Relaxed structures from a DFT study of an O vacancy near the interface of amorphous HfO2 on amorphous Al2O3

They can include metastable forms and reference structures, such as a clean host or a free molecule. Learned potentials proposed many of the starting structures, and made any amorphous part.

A periodic cell (Al52Hf40O157, charge +1, net moment 1 μB), relaxed in r2SCAN:
249
Lattice="11 0 0 0 11 0 0 0 23.3476" pbc="T T T"
O 0.768 4.484 0.11
Hf 0.064 6.552 0.193
Hf 4.682 2.263 0.456
O 9.714 3.034 0.506
O 3.762 5.385 0.497
Hf 1.294 9.498 0.452
O 7.213 7.276 0.601
Hf 8.162 1.845 0.79
Hf 4.716 9.902 0.771
O 1.757 7.556 1.145
Hf 8.154 8.936 1.117
O 4.498 7.729 1.238
O 10.12 8.211 1.18
O 7.478 4.94 1.531
O 8.595 10.998 1.486
O 1.095 1.857 1.647
O 4.219 0.903 1.799
Hf 5.377 5.755 1.825
O 3.017 9.812 1.849
O 6.345 9.758 1.856
O 5.037 3.681 1.984
O 10.218 5.608 1.994
Hf 0.1 3.754 2.122
O 0.737 9.968 2.406
O 6.941 1.715 2.561
Hf 2.321 0.647 2.777
Hf 2.983 7.971 2.918
O 1.66 4.408 3.023
Hf 10.718 8.318 3.188
O 8.513 9.046 3.193
Hf 8.461 5.255 3.256
O 3.962 6.273 3.309
O 6.665 6.464 3.43
Hf 7.444 10.921 3.388
O 9.569 3.462 3.49
O 1.335 7.211 3.726
Hf 5.343 2.68 3.762
O 3.563 1.77 4.065
O 9.45 6.928 4.176
O 7.142 3.993 4.331
O 3.414 9.128 4.445
O 9.009 0.623 4.479
O 1.286 0.924 4.475
Hf 2.567 5.209 4.597
O 4.511 4.257 4.65
Hf 7.467 7.936 4.711
O 6.458 9.814 4.785
O 10.797 9.148 4.996
Hf 8.447 2.564 5.099
O 6.519 1.601 5.18
Hf 10.79 0.108 5.487
O 1.931 3.538 5.563
Hf 5.673 5.61 5.67
O 5.675 7.635 5.71
O 7.69 6.126 5.83
O 1.234 6.031 6.037
Hf 4.644 9.369 5.954
O 4.218 0.343 6.093
Hf 2.645 1.656 6.107
O 9.968 5.039 6.124
Hf 10.443 7.16 6.117
O 10.303 2.116 6.212
O 8.6 8.586 6.213
O 3.737 6.033 6.358
O 1.435 0.018 6.823
O 4.364 2.848 7.03
O 8.057 3.168 6.959
Hf 0.594 4.106 6.992
Hf 5.683 1.273 7.219
O 0.871 8.201 7.307
O 9.907 10.623 7.383
O 7.74 0.811 7.55
O 6.202 5.042 7.537
Hf 8.364 5.106 7.519
Hf 7.919 9.825 7.565
Hf 2.481 6.962 7.679
O 3.642 8.731 7.717
O 5.876 10.113 7.651
O 1.606 2.423 7.821
O 9.564 6.892 7.887
Hf 9.43 1.792 8.119
O 10.052 3.805 8.436
O 1.485 5.296 8.383
Hf 0.638 9.941 8.362
O 3.874 0.787 8.661
Hf 4.881 4.018 8.697
O 6.022 2.349 8.968
O 4.1 5.901 9.289
O 10.981 0.807 9.368
O 8.376 9.235 9.356
Hf 4.269 9.902 9.368
Hf 2.218 1.653 9.609
O 8.341 5.47 9.564
O 3.155 3.521 9.69
O 2.124 10.336 9.729
O 2.18 7.312 9.874
Hf 9.418 7.329 9.881
O 10.971 8.693 9.913
O 8.852 2.171 10.015
O 5.783 8.433 9.967
Hf 2.147 5.237 10.287
O 5.823 10.916 10.407
Hf 9.571 4.048 10.534
O 0.761 3.785 10.555
O 5.591 3.968 10.813
Hf 5.615 1.857 10.905
Hf 4.552 7.118 10.86
O 10.525 6.046 11.007
Hf 7.229 9.595 11.057
O 3.718 1.507 11.235
O 3.631 8.929 11.194
Hf 10.18 0.836 11.304
Hf 1.514 8.885 11.342
O 8.363 7.867 11.497
O 1.283 1.441 11.573
O 8.223 0.261 11.763
O 3.192 5.96 11.984
O 6.14 6.478 12.022
O 10.162 2.688 12.128
O 8.237 4.415 12.059
Al 6.504 4.731 12.071
O 10.979 10.108 12.096
Al 0.869 3.167 12.221
Al 2.743 1.204 12.715
O 6.475 2.073 12.718
Al 10.738 6.268 12.772
O 1.109 7.448 12.816
Al 7.477 7.316 12.976
O 6.807 9.08 12.988
O 0.642 4.771 13.09
O 2.13 10.446 13.197
Al 8.115 1.31 13.34
O 2.244 2.902 13.35
O 4.26 0.627 13.62
O 9.06 6.324 13.557
Al 2.734 6.604 13.612
O 9.815 0.708 13.676
O 6.568 4.57 13.862
Al 0.339 10.653 13.864
Al 8.36 4.52 13.978
O 3.543 8.187 13.978
Al 5.623 1.528 14.203
Al 3.58 10.009 14.244
O 8.623 2.786 14.307
O 7.015 0.452 14.538
O 4.361 5.846 14.469
Al 1.519 4.087 14.661
O 6.743 7.289 14.734
Al 6.825 9.686 14.662
O 0.867 1.188 14.869
Al 10.22 2.098 14.907
Al 4.886 7.511 15.007
Al 5.368 4.589 15.13
O 1.94 5.837 15.057
O 10.826 9.615 15.199
O 10.831 3.793 15.329
O 5.17 9.485 15.298
O 5.216 2.774 15.407
O 8.226 9.156 15.604
O 8.415 5.183 15.787
O 3.087 10.821 15.757
Al 8.207 7.278 15.876
Al 2.197 1.345 16.015
O 2.406 3.2 15.968
O 9.981 7.05 16.187
O 9.658 1.189 16.322
Al 9.325 10.39 16.341
Al 10.246 5.165 16.417
Al 0.055 8.424 16.482
O 4.298 7.319 16.672
Al 2.284 6.246 16.794
O 5.851 4.877 16.874
Al 4.352 10.292 16.983
O 1.624 7.904 17.129
Al 5.516 2.375 17.173
Al 7.638 4.646 17.325
O 0.733 5.478 17.331
O 5.321 0.7 17.38
O 7.256 2.832 17.375
O 7.362 7.168 17.476
Al 8.529 1.636 17.567
O 10.344 9.656 17.62
O 8.029 10.955 17.614
O 2.503 1.55 17.723
Al 2.537 3.39 17.757
Al 5.615 7.609 17.793
O 9.584 4.368 17.924
O 3.197 5.171 17.901
O 5.519 9.32 18.017
O 2.958 10.057 18.171
O 4.411 3.157 18.412
Al 4.914 4.976 18.446
Al 2.12 8.642 18.657
Al 6.855 10.253 18.683
O 1.167 3.525 18.927
Al 0.156 5.026 19.003
O 9.153 2.044 19.14
O 7.613 5.122 19.066
Al 2.703 0.496 19.208
O 5.345 6.582 19.17
Al 10.703 10.348 19.212
Al 7.992 6.98 19.267
O 0.869 0.607 19.507
O 9.711 6.906 19.475
O 7.595 8.862 19.543
Al 8.815 3.837 19.578
O 0.7 8.975 19.666
O 1.111 6.248 19.928
O 3.081 7.903 19.905
O 6.738 0.418 20.103
Al 0.999 2.272 20.15
O 2.752 1.964 20.275
O 5.356 4.437 20.262
Al 3.973 3.202 20.352
Al 10.996 7.547 20.427
O 9.486 10.762 20.396
Al 8.305 1.268 20.542
O 10.259 4.257 20.522
O 3.857 10.631 20.48
Al 2.685 6.295 20.733
O 7.849 3.037 20.873
Al 5.734 6.088 20.968
O 7.286 6.968 21.032
O 2.972 4.515 21.085
Al 3.993 8.885 21.101
Al 5.305 0.371 21.206
Al 7.256 8.712 21.267
O 5.066 2.252 21.39
Al 6.379 3.493 21.635
O 4.321 6.951 21.69
O 5.656 9.329 21.695
O 0.432 2.404 21.846
O 0.027 8.052 22.142
Al 9.611 10.613 22.139
O 8.549 1.012 22.319
Al 10.361 3.872 22.319
O 6.37 5.102 22.416
O 1.95 6.338 22.394
O 8.422 9.328 22.463
O 9.45 5.51 22.713
O 3.116 9.001 22.718
Al 2.508 4.526 22.855
O 0.17 10.938 22.904
O 5.274 0.427 22.974
Al 1.274 1.555 23.201
O 2.818 2.732 23.176
O 6.612 2.721 23.284
Al 7.783 5.743 23.278
Al 3.341 7.108 23.302

A periodic cell (Al52Hf40O157, charge +2), relaxed in r2SCAN:
249
Lattice="11 0 0 0 11 0 0 0 23.3476" pbc="T T T"
Al 7.759 5.758 0.029
O 3.069 3.036 0.086
Hf 0.046 6.886 0.051
Hf 4.832 2.35 0.43
O 9.966 2.992 0.504
O 3.69 5.713 0.554
O 7 7.22 0.755
Hf 8.214 1.915 0.912
Hf 4.431 10.151 1
O 9.917 8.421 1.069
Hf 7.893 9.026 1.14
O 0.857 1.227 1.227
Hf 0.825 10.094 1.26
O 1.289 8.026 1.427
O 4.309 7.99 1.423
O 8.501 0.04 1.555
O 7.709 4.879 1.591
O 4.131 1.117 1.83
Hf 5.29 5.889 1.887
O 5.14 3.836 1.984
Hf 10.984 4.076 1.96
O 10.464 5.976 2.011
O 6.179 9.903 1.956
O 2.66 10.134 2.078
O 6.879 1.762 2.517
Hf 2.334 1.704 2.721
O 1.712 3.658 2.753
Hf 2.848 8.022 2.968
O 0.004 10.045 2.997
Hf 10.615 7.958 3.098
O 8.332 8.968 3.18
O 3.847 6.295 3.276
O 9.59 3.526 3.372
Hf 8.303 5.22 3.442
O 6.559 6.414 3.503
Hf 7.351 10.968 3.489
O 1.367 6.879 3.733
Hf 5.482 2.796 3.791
O 3.688 2.006 4.189
O 9.342 6.836 4.194
O 1.348 1.026 4.314
O 7.167 3.92 4.438
O 9.056 0.575 4.457
O 4.572 4.383 4.643
O 3.334 8.943 4.59
Hf 2.617 5.298 4.726
Hf 7.402 7.937 4.754
O 6.43 9.789 4.882
O 10.867 8.775 5.006
O 6.614 1.502 5.071
Hf 8.619 2.511 5.12
Hf 10.914 10.818 5.128
O 1.931 3.566 5.501
Hf 5.663 5.614 5.805
O 7.671 6.054 5.827
O 5.667 7.621 5.831
Hf 4.595 9.348 6.031
O 4.227 0.339 6.065
Hf 2.631 1.618 6.062
O 9.924 4.919 6.05
O 1.185 5.986 6.114
Hf 10.409 7.085 6.139
O 10.365 2.114 6.176
O 8.595 8.507 6.211
O 3.663 6.04 6.34
O 1.435 10.9 6.594
O 8.041 3.085 6.937
O 4.429 2.864 7.03
Hf 0.58 4.04 6.973
O 9.927 10.578 7.213
Hf 5.683 1.254 7.252
O 0.822 8.149 7.358
Hf 8.367 5.016 7.544
Hf 7.928 9.799 7.532
O 7.746 0.773 7.566
O 6.216 5.037 7.641
O 5.866 10.092 7.68
O 1.643 2.341 7.765
Hf 2.396 6.945 7.757
O 3.619 8.687 7.766
O 9.544 6.793 7.893
Hf 9.475 1.711 8.066
Hf 0.627 9.959 8.264
O 10.049 3.758 8.401
O 1.526 5.184 8.384
O 3.901 0.76 8.626
Hf 4.879 3.978 8.769
O 6.03 2.304 9.007
O 10.987 0.757 9.309
O 4.084 5.887 9.314
O 8.384 9.21 9.316
Hf 4.29 9.874 9.385
Hf 2.244 1.619 9.602
O 8.351 5.405 9.575
O 3.147 3.487 9.716
O 2.128 10.32 9.666
O 2.035 7.246 9.841
Hf 9.443 7.3 9.868
O 10.939 8.731 9.858
O 8.9 2.118 9.975
O 5.812 8.409 9.98
Hf 2.107 5.212 10.322
O 5.835 10.881 10.431
O 0.748 3.721 10.527
Hf 9.578 3.989 10.525
O 5.588 3.933 10.843
Hf 5.643 1.809 10.946
Hf 4.62 7.064 10.873
O 10.566 6.018 10.974
Hf 7.266 9.575 11.045
O 3.603 8.845 11.128
O 3.734 1.449 11.204
Hf 10.2 0.799 11.283
Hf 1.488 8.852 11.274
O 1.305 1.405 11.545
O 8.398 7.844 11.477
O 8.249 0.246 11.759
O 3.215 5.968 11.972
O 6.195 6.436 12.018
O 10.176 2.643 12.123
O 8.263 4.362 12.059
Al 6.535 4.682 12.088
O 0.013 10.089 12.086
Al 0.885 3.121 12.204
Al 2.777 1.177 12.704
O 6.523 2.073 12.734
Al 10.768 6.247 12.747
O 1.126 7.443 12.782
O 0.703 4.755 13.028
Al 7.521 7.294 12.966
O 6.847 9.061 12.971
O 2.168 10.462 13.223
Al 8.162 1.3 13.346
O 2.272 2.874 13.324
O 9.093 6.291 13.522
O 4.328 0.615 13.576
Al 2.756 6.63 13.593
O 9.855 0.693 13.679
O 6.592 4.545 13.872
Al 0.384 10.652 13.86
Al 8.388 4.498 13.98
O 3.587 8.198 13.97
Al 5.671 1.512 14.219
O 8.658 2.77 14.319
Al 3.629 10.025 14.257
O 7.061 0.434 14.536
O 4.39 5.84 14.471
Al 1.559 4.097 14.627
Al 6.862 9.668 14.649
O 6.779 7.291 14.715
O 0.904 1.195 14.88
Al 10.261 2.096 14.911
O 1.956 5.858 15.024
Al 4.92 7.506 15.003
Al 5.383 4.565 15.134
O 10.858 9.611 15.175
O 10.865 3.811 15.278
O 5.213 9.491 15.308
O 5.26 2.739 15.438
O 8.253 9.159 15.612
O 8.435 5.181 15.767
O 3.189 10.899 15.761
Al 8.227 7.283 15.867
Al 2.243 1.39 16.01
O 2.443 3.241 15.954
O 10.003 7.052 16.134
O 9.713 1.207 16.342
Al 9.345 10.41 16.33
Al 10.262 5.165 16.374
Al 0.075 8.425 16.452
O 4.321 7.333 16.667
Al 2.308 6.269 16.764
O 5.881 4.846 16.867
Al 4.419 10.335 17.009
O 1.658 7.931 17.114
Al 5.566 2.391 17.226
Al 7.672 4.623 17.306
O 0.743 5.512 17.291
O 7.316 2.817 17.446
O 7.353 7.146 17.441
O 5.399 0.714 17.497
Al 8.624 1.652 17.628
O 10.382 9.672 17.587
O 8.092 10.983 17.635
O 2.526 1.61 17.723
Al 2.559 3.439 17.76
Al 5.629 7.632 17.793
O 9.591 4.306 17.863
O 3.212 5.201 17.881
O 5.567 9.339 18.046
O 3.004 10.13 18.169
O 4.437 3.194 18.428
Al 4.927 4.989 18.427
Al 2.176 8.706 18.617
Al 6.902 10.31 18.704
O 1.149 3.591 18.908
Al 0.14 5.101 18.945
O 7.633 5.101 19.049
O 9.769 6.821 19.148
Al 2.757 0.593 19.212
O 9.31 2.005 19.214
O 5.352 6.587 19.158
Al 8.021 6.955 19.183
Al 10.75 10.401 19.151
O 0.917 0.639 19.504
Al 8.847 3.819 19.547
O 7.72 8.856 19.455
O 0.725 9.002 19.602
O 1.141 6.286 19.941
O 3.104 8.024 19.928
Al 0.996 2.314 20.098
O 6.898 0.468 20.197
Al 10.942 7.545 20.155
O 2.74 2.103 20.281
O 5.37 4.464 20.291
O 9.56 10.641 20.425
Al 3.957 3.307 20.467
O 10.216 4.475 20.466
O 3.867 10.814 20.467
Al 8.52 1.219 20.688
Al 2.682 6.468 20.803
O 7.955 3.019 20.893
Al 5.756 6.12 20.956
O 7.322 6.976 20.973
Al 7.231 8.724 21.13
Al 3.998 9.088 21.062
Al 5.388 0.378 21.23
O 2.972 4.697 21.218
O 5.695 9.448 21.36
O 5.094 2.312 21.464
Al 6.465 3.518 21.585
O 0.288 2.521 21.722
O 4.387 7.029 21.687
O 10.475 8.068 21.785
Al 9.835 9.766 21.926
Al 10.422 4.106 22.195
O 6.408 5.104 22.431
O 1.918 6.882 22.443
O 9.02 1.131 22.48
O 8.201 9.363 22.47
O 9.445 5.581 22.817
O 3.383 9.202 22.772
O 0.104 10.623 22.774
O 5.24 0.408 23.024
Al 10.824 1.405 23.004
Al 2.595 4.641 22.977
O 6.792 2.706 23.23
Al 3.491 7.412 23.224
O 0.796 4.762 23.329

A periodic cell (Al52Hf40O157, charge +2), relaxed in r2SCAN:
249
Lattice="11 0 0 0 11 0 0 0 23.3476" pbc="T T T"
O 3.155 2.81 0.039
Hf 0.077 6.772 0.019
O 0.839 4.609 0.06
Al 7.988 5.528 0.093
Hf 4.961 9.542 0.513
Hf 4.867 2.172 0.57
Hf 1.464 9.787 0.636
O 3.514 5.471 0.669
O 7.905 7.162 0.691
Hf 8.398 2.048 0.98
O 10.398 2.581 0.981
O 10.434 8.635 0.987
O 1.813 7.689 1.113
Hf 8.334 9.023 1.053
O 1.433 0.758 1.181
O 4.478 7.645 1.31
O 8.265 4.428 1.511
O 8.694 0.124 1.554
O 3.34 9.984 1.642
O 6.51 9.729 1.701
O 5.298 3.724 1.919
O 10.525 6.14 1.954
Hf 0.024 4.189 2.128
O 4.591 1.167 2.267
Hf 4.87 5.666 2.252
O 7.214 1.848 2.724
O 1.154 9.629 2.714
Hf 2.859 8.258 2.897
Hf 2.685 0.494 3.03
O 1.695 4.398 2.99
Hf 10.716 8.115 3.094
O 8.596 9.004 3.126
O 6.606 6.406 3.151
Hf 7.504 10.931 3.314
Hf 8.295 5.215 3.42
O 3.79 6.652 3.623
Hf 5.358 2.636 3.718
O 9.679 3.683 3.67
O 1.367 7.155 3.785
O 4.519 4.499 4.234
O 9.397 6.866 4.184
O 3.414 9.71 4.222
O 3.529 1.954 4.255
O 1.293 0.938 4.438
O 7.071 3.959 4.383
O 9.007 0.556 4.515
Hf 2.411 5.384 4.623
Hf 7.389 7.939 4.601
O 6.384 9.794 4.602
O 10.768 9.053 4.942
Hf 8.471 2.514 5.079
O 6.487 1.59 5.197
Hf 10.828 0.035 5.439
O 5.543 7.633 5.546
O 1.871 3.649 5.587
Hf 5.547 5.608 5.702
O 7.565 6.106 5.672
Hf 4.649 9.487 5.872
O 4.172 0.414 6.144
Hf 2.591 1.75 6.139
O 1.165 6.124 6.101
Hf 10.373 7.264 6.139
O 8.464 8.636 6.089
O 10.275 2.084 6.193
O 9.925 5.156 6.207
O 3.656 5.957 6.409
O 1.414 0.047 6.814
O 8.037 3.19 6.911
O 4.413 2.979 6.959
Hf 0.558 4.183 7.031
Hf 5.687 1.343 7.2
O 9.899 10.589 7.34
O 0.824 8.242 7.351
Hf 8.321 5.136 7.518
O 5.88 10.123 7.511
O 7.731 0.816 7.58
O 6.191 5.144 7.566
O 3.63 8.774 7.626
Hf 7.93 9.829 7.561
Hf 2.446 7.02 7.73
O 1.577 2.489 7.844
O 9.369 7.053 7.859
Hf 9.427 1.795 8.107
O 10.01 3.808 8.424
O 1.428 5.358 8.427
Hf 0.624 9.993 8.385
O 3.878 0.854 8.647
Hf 4.873 4.076 8.711
O 6.022 2.41 8.947
O 4.081 5.953 9.289
Hf 4.262 9.938 9.323
O 10.959 0.82 9.356
O 8.389 9.292 9.372
Hf 2.222 1.71 9.627
O 8.37 5.481 9.552
O 3.151 3.58 9.685
O 2.143 10.377 9.713
O 2.178 7.363 9.872
Hf 9.43 7.361 9.881
O 5.781 8.464 9.909
O 10.975 8.725 9.928
O 8.847 2.177 10.014
Hf 2.117 5.273 10.321
O 5.838 10.945 10.331
O 0.777 3.752 10.531
Hf 9.575 4.044 10.528
O 5.587 3.989 10.812
Hf 5.641 1.88 10.889
Hf 4.57 7.156 10.853
O 10.569 6.051 10.975
Hf 7.22 9.618 11.043
O 3.739 1.548 11.223
O 3.656 8.974 11.167
Hf 10.177 0.841 11.309
Hf 1.533 8.916 11.354
O 8.369 7.885 11.476
O 1.3 1.433 11.568
O 8.229 0.262 11.769
O 8.234 4.409 12.04
O 3.222 5.988 11.97
O 6.156 6.493 12.006
O 10.176 2.695 12.125
Al 6.502 4.743 12.073
O 0.001 10.124 12.093
Al 0.887 3.159 12.214
Al 2.773 1.195 12.702
O 6.493 2.063 12.708
Al 10.769 6.272 12.751
O 1.136 7.46 12.8
O 0.707 4.785 13.039
Al 7.501 7.321 12.959
O 6.814 9.082 12.972
O 2.161 10.436 13.194
Al 8.133 1.304 13.349
O 2.262 2.883 13.346
O 9.085 6.313 13.519
O 4.299 0.606 13.579
Al 2.766 6.606 13.602
O 9.845 0.711 13.671
O 6.577 4.545 13.856
Al 0.37 10.653 13.862
Al 8.374 4.502 13.956
O 3.594 8.178 13.969
Al 5.649 1.508 14.193
Al 3.625 10.002 14.237
O 8.64 2.773 14.309
O 7.039 0.434 14.537
O 4.397 5.82 14.475
Al 1.565 4.076 14.646
O 6.779 7.285 14.709
Al 6.859 9.664 14.654
O 0.901 1.165 14.892
Al 10.244 2.081 14.912
O 1.981 5.825 15.029
Al 4.927 7.484 15.006
Al 5.39 4.545 15.142
O 10.859 9.579 15.153
O 10.867 3.777 15.262
O 5.212 9.474 15.31
O 5.259 2.713 15.444
O 8.259 9.139 15.599
O 8.446 5.16 15.756
O 3.181 10.849 15.751
Al 8.238 7.254 15.863
Al 2.255 1.348 16.009
O 2.454 3.199 15.967
O 10.024 7.014 16.131
O 9.689 1.164 16.332
Al 9.344 10.368 16.341
Al 10.276 5.135 16.36
Al 0.098 8.388 16.426
O 4.325 7.292 16.672
Al 2.357 6.208 16.769
O 5.902 4.813 16.871
Al 4.433 10.282 16.98
O 1.659 7.854 17.097
Al 5.587 2.343 17.225
Al 7.694 4.567 17.285
O 0.795 5.394 17.251
O 7.332 2.764 17.416
O 7.36 7.132 17.433
O 5.397 0.669 17.543
Al 8.62 1.588 17.643
O 10.417 9.637 17.568
O 2.637 1.54 17.711
O 8.088 10.92 17.666
Al 2.653 3.374 17.759
O 9.629 4.251 17.848
Al 5.64 7.596 17.795
O 3.273 5.154 17.91
O 5.569 9.3 18.016
O 3.02 10.024 18.144
O 4.506 3.162 18.47
Al 5.01 4.962 18.481
Al 2.196 8.597 18.605
Al 6.868 10.28 18.734
O 1.277 3.458 18.933
Al 0.223 4.915 18.88
O 7.631 5.028 19.022
Al 10.809 10.348 19.126
Al 2.848 0.47 19.176
O 9.286 1.955 19.22
O 5.443 6.567 19.191
O 9.683 6.84 19.165
Al 7.946 6.906 19.21
O 1.006 0.556 19.492
Al 8.85 3.762 19.544
O 7.574 8.82 19.531
O 0.752 8.921 19.595
O 1.143 6.189 19.806
O 3.144 7.857 19.869
Al 10.946 7.442 20.113
Al 1.147 2.196 20.156
O 6.89 0.334 20.324
O 2.89 1.912 20.294
O 10.312 4.329 20.382
O 5.376 4.458 20.376
O 4.044 10.576 20.424
O 9.597 10.623 20.366
Al 4.016 3.232 20.456
Al 2.669 6.28 20.734
Al 8.566 1.195 20.756
O 7.94 2.984 20.884
O 7.343 6.912 21.014
Al 5.782 6.062 21.088
Al 4.001 8.853 21.074
Al 5.332 0.496 21.23
O 2.913 4.503 21.2
Al 7.254 8.655 21.234
O 5.165 2.274 21.426
Al 6.505 3.46 21.693
O 4.281 6.833 21.742
O 0.5 2.462 21.807
O 10.511 8.004 21.754
Al 9.969 9.729 21.816
O 5.651 9.056 21.868
Al 10.66 4.044 22.079
O 1.805 6.639 22.265
O 8.322 9.46 22.401
O 9.209 1.3 22.496
O 6.528 5.049 22.534
O 0.263 10.623 22.585
O 9.607 5.36 22.701
O 3.122 9.003 22.663
O 5.092 0.327 22.99
Al 2.587 4.375 22.988
Al 0.083 1.333 23.177
O 6.808 2.533 23.267
Al 3.234 7.135 23.316

A periodic cell (Al52Hf40O157, charge +1, net moment 1 μB), relaxed in r2SCAN:
249
Lattice="11 0 0 0 11 0 0 0 23.3476" pbc="T T T"
O 0.729 4.538 0.04
Hf 0.062 6.651 0.03
O 3.701 5.354 0.446
Hf 4.655 2.338 0.49
O 9.646 3.138 0.495
O 7.16 7.379 0.516
Hf 4.915 9.602 0.56
Hf 1.554 9.669 0.565
Hf 8.197 1.822 0.791
O 1.797 7.572 1.007
O 10.105 8.183 1.125
Hf 8.216 8.956 1.131
O 4.495 7.643 1.162
O 0.859 1.94 1.524
O 8.668 10.995 1.513
O 7.542 5.088 1.559
O 3.314 9.896 1.677
O 6.389 9.815 1.83
Hf 5.337 5.809 1.859
O 5.156 3.805 1.958
Hf 0.008 3.854 1.994
O 4.118 1.48 2.147
O 10.377 5.777 2.078
O 1.024 9.495 2.498
O 7.012 1.717 2.561
Hf 2.938 8.129 2.859
Hf 2.326 1.901 3.02
O 1.784 3.901 3.036
Hf 10.783 7.989 3.087
O 3.875 6.336 3.221
O 8.503 9.001 3.192
Hf 8.41 5.268 3.332
O 9.585 3.498 3.435
Hf 7.48 10.91 3.395
O 6.605 6.478 3.502
O 1.432 6.953 3.65
Hf 5.45 2.75 3.734
O 9.417 6.891 4.227
O 7.184 3.955 4.324
O 9.086 0.574 4.472
O 1.345 1.01 4.471
O 3.7 2.095 4.473
O 3.427 8.959 4.545
O 4.604 4.414 4.568
Hf 2.612 5.308 4.609
Hf 7.481 7.953 4.732
O 6.463 9.807 4.777
O 10.874 9.012 4.907
Hf 8.543 2.521 5.078
O 6.591 1.583 5.157
Hf 10.908 10.99 5.414
O 1.984 3.616 5.635
Hf 5.694 5.659 5.715
O 7.712 6.088 5.817
O 5.766 7.675 5.877
Hf 4.66 9.378 5.98
O 4.273 0.344 6.128
O 9.987 5.048 6.118
O 1.24 6.088 6.053
Hf 10.442 7.2 6.134
O 10.343 2.1 6.18
O 8.64 8.591 6.213
Hf 2.728 1.704 6.296
O 3.714 6.085 6.295
O 1.472 10.993 6.813
O 8.082 3.154 6.923
Hf 0.606 4.155 6.993
O 4.413 2.879 7.077
Hf 5.769 1.296 7.186
O 0.872 8.22 7.342
O 9.958 10.605 7.323
O 7.808 0.811 7.54
Hf 8.385 5.086 7.518
O 6.226 5.042 7.569
Hf 7.949 9.83 7.565
Hf 2.481 6.996 7.687
O 3.654 8.752 7.75
O 5.915 10.166 7.687
O 1.557 2.456 7.878
O 9.555 6.895 7.898
Hf 9.503 1.784 8.084
O 10.056 3.813 8.426
O 1.484 5.337 8.397
Hf 0.649 9.959 8.38
O 3.792 0.826 8.626
Hf 4.924 4.019 8.746
O 6.046 2.313 8.987
O 4.108 5.909 9.272
O 10.98 0.79 9.374
O 8.405 9.258 9.362
Hf 4.253 9.948 9.375
O 8.351 5.458 9.568
Hf 2.192 1.691 9.659
O 3.17 3.541 9.697
O 2.122 10.353 9.761
O 2.222 7.329 9.896
Hf 9.436 7.324 9.884
O 10.989 8.682 9.921
O 8.886 2.162 9.992
O 5.782 8.448 9.958
Hf 2.149 5.238 10.293
O 5.799 10.918 10.426
O 0.787 3.743 10.543
Hf 9.571 4.034 10.523
O 5.598 3.959 10.819
Hf 4.532 7.145 10.839
Hf 5.618 1.849 10.925
O 10.552 6.027 10.991
Hf 7.22 9.588 11.042
O 3.708 1.517 11.24
O 3.64 8.96 11.206
Hf 10.154 0.837 11.309
Hf 1.519 8.899 11.358
O 8.362 7.864 11.485
O 1.266 1.422 11.6
O 8.197 0.273 11.757
O 8.229 4.401 12.045
O 3.206 5.952 11.978
O 6.131 6.487 12.004
O 10.157 2.692 12.13
Al 6.502 4.747 12.063
O 10.961 10.101 12.095
Al 0.866 3.155 12.225
Al 2.736 1.189 12.722
O 6.463 2.066 12.735
Al 10.745 6.258 12.761
O 1.112 7.44 12.813
Al 7.474 7.313 12.961
O 6.812 9.078 12.978
O 0.657 4.765 13.071
O 2.118 10.428 13.196
Al 8.095 1.3 13.346
O 2.241 2.886 13.355
O 9.061 6.308 13.534
O 4.257 0.603 13.606
Al 2.738 6.59 13.602
O 9.802 0.704 13.664
O 6.563 4.569 13.848
Al 0.323 10.643 13.858
Al 8.355 4.505 13.958
O 3.543 8.174 13.973
Al 5.61 1.506 14.209
Al 3.574 9.992 14.238
O 8.605 2.773 14.307
O 7.005 0.436 14.544
O 4.36 5.837 14.466
Al 1.515 4.071 14.652
O 6.741 7.285 14.717
Al 6.82 9.669 14.655
O 0.85 1.17 14.874
Al 10.203 2.082 14.902
O 1.943 5.816 15.038
Al 4.885 7.499 15.004
Al 5.364 4.575 15.116
O 10.805 9.601 15.183
O 10.817 3.777 15.291
O 5.167 9.473 15.299
O 5.2 2.763 15.395
O 8.214 9.144 15.607
O 3.088 10.816 15.745
O 8.4 5.17 15.767
Al 8.195 7.264 15.868
Al 2.187 1.331 16.014
O 2.392 3.187 15.967
O 9.972 7.028 16.154
O 9.628 1.168 16.316
Al 9.303 10.373 16.347
Al 10.224 5.142 16.381
Al 0.037 8.406 16.455
O 4.303 7.315 16.67
Al 2.264 6.215 16.776
O 5.849 4.848 16.858
Al 4.362 10.283 16.969
O 1.613 7.877 17.081
Al 5.502 2.37 17.16
Al 7.639 4.602 17.3
O 0.722 5.424 17.281
O 5.306 0.7 17.371
O 7.244 2.8 17.366
O 7.345 7.167 17.459
Al 8.515 1.61 17.577
O 10.336 9.638 17.605
O 2.504 1.539 17.72
O 8.018 10.93 17.652
Al 2.525 3.379 17.752
Al 5.611 7.612 17.79
O 9.563 4.308 17.879
O 3.194 5.164 17.898
O 5.519 9.321 18.033
O 2.96 10.045 18.143
O 4.404 3.15 18.407
Al 4.923 4.965 18.434
Al 2.128 8.62 18.597
Al 6.851 10.234 18.738
O 1.147 3.493 18.916
Al 0.125 4.992 18.949
O 7.598 5.083 19.038
O 9.14 2.019 19.15
Al 2.721 0.473 19.194
O 5.38 6.562 19.159
Al 7.964 6.942 19.236
Al 10.718 10.327 19.195
O 9.696 6.841 19.29
O 0.889 0.578 19.502
Al 8.797 3.81 19.565
O 7.575 8.825 19.575
O 0.713 8.941 19.605
O 1.113 6.23 19.808
O 3.111 7.869 19.815
Al 1.013 2.243 20.141
O 6.736 0.38 20.19
O 2.768 1.934 20.274
Al 3.987 3.184 20.33
O 5.372 4.413 20.258
Al 10.952 7.494 20.26
O 3.905 10.596 20.445
O 9.513 10.732 20.393
O 10.227 4.3 20.489
Al 8.328 1.235 20.573
Al 2.679 6.27 20.631
O 7.873 3.018 20.9
O 2.957 4.493 21.018
Al 5.74 6.051 20.966
O 7.309 6.919 21.037
Al 3.996 8.841 21.035
Al 5.256 0.409 21.273
Al 7.279 8.667 21.307
O 5.075 2.248 21.388
O 4.319 6.918 21.632
Al 6.398 3.472 21.654
O 0.393 2.414 21.814
O 5.655 9.28 21.777
O 10.788 7.951 21.934
Al 9.684 10.56 22.137
O 8.643 0.995 22.336
Al 10.314 3.909 22.274
O 1.916 6.344 22.263
O 6.362 5.077 22.437
O 8.412 9.365 22.47
O 3.111 8.932 22.614
O 9.417 5.524 22.723
Al 2.47 4.53 22.782
O 0.229 10.879 22.937
O 5.026 0.434 23.071
Al 1.261 1.56 23.161
O 2.785 2.765 23.182
Al 3.283 7.063 23.237
O 6.619 2.652 23.288
Al 7.758 5.814 23.262
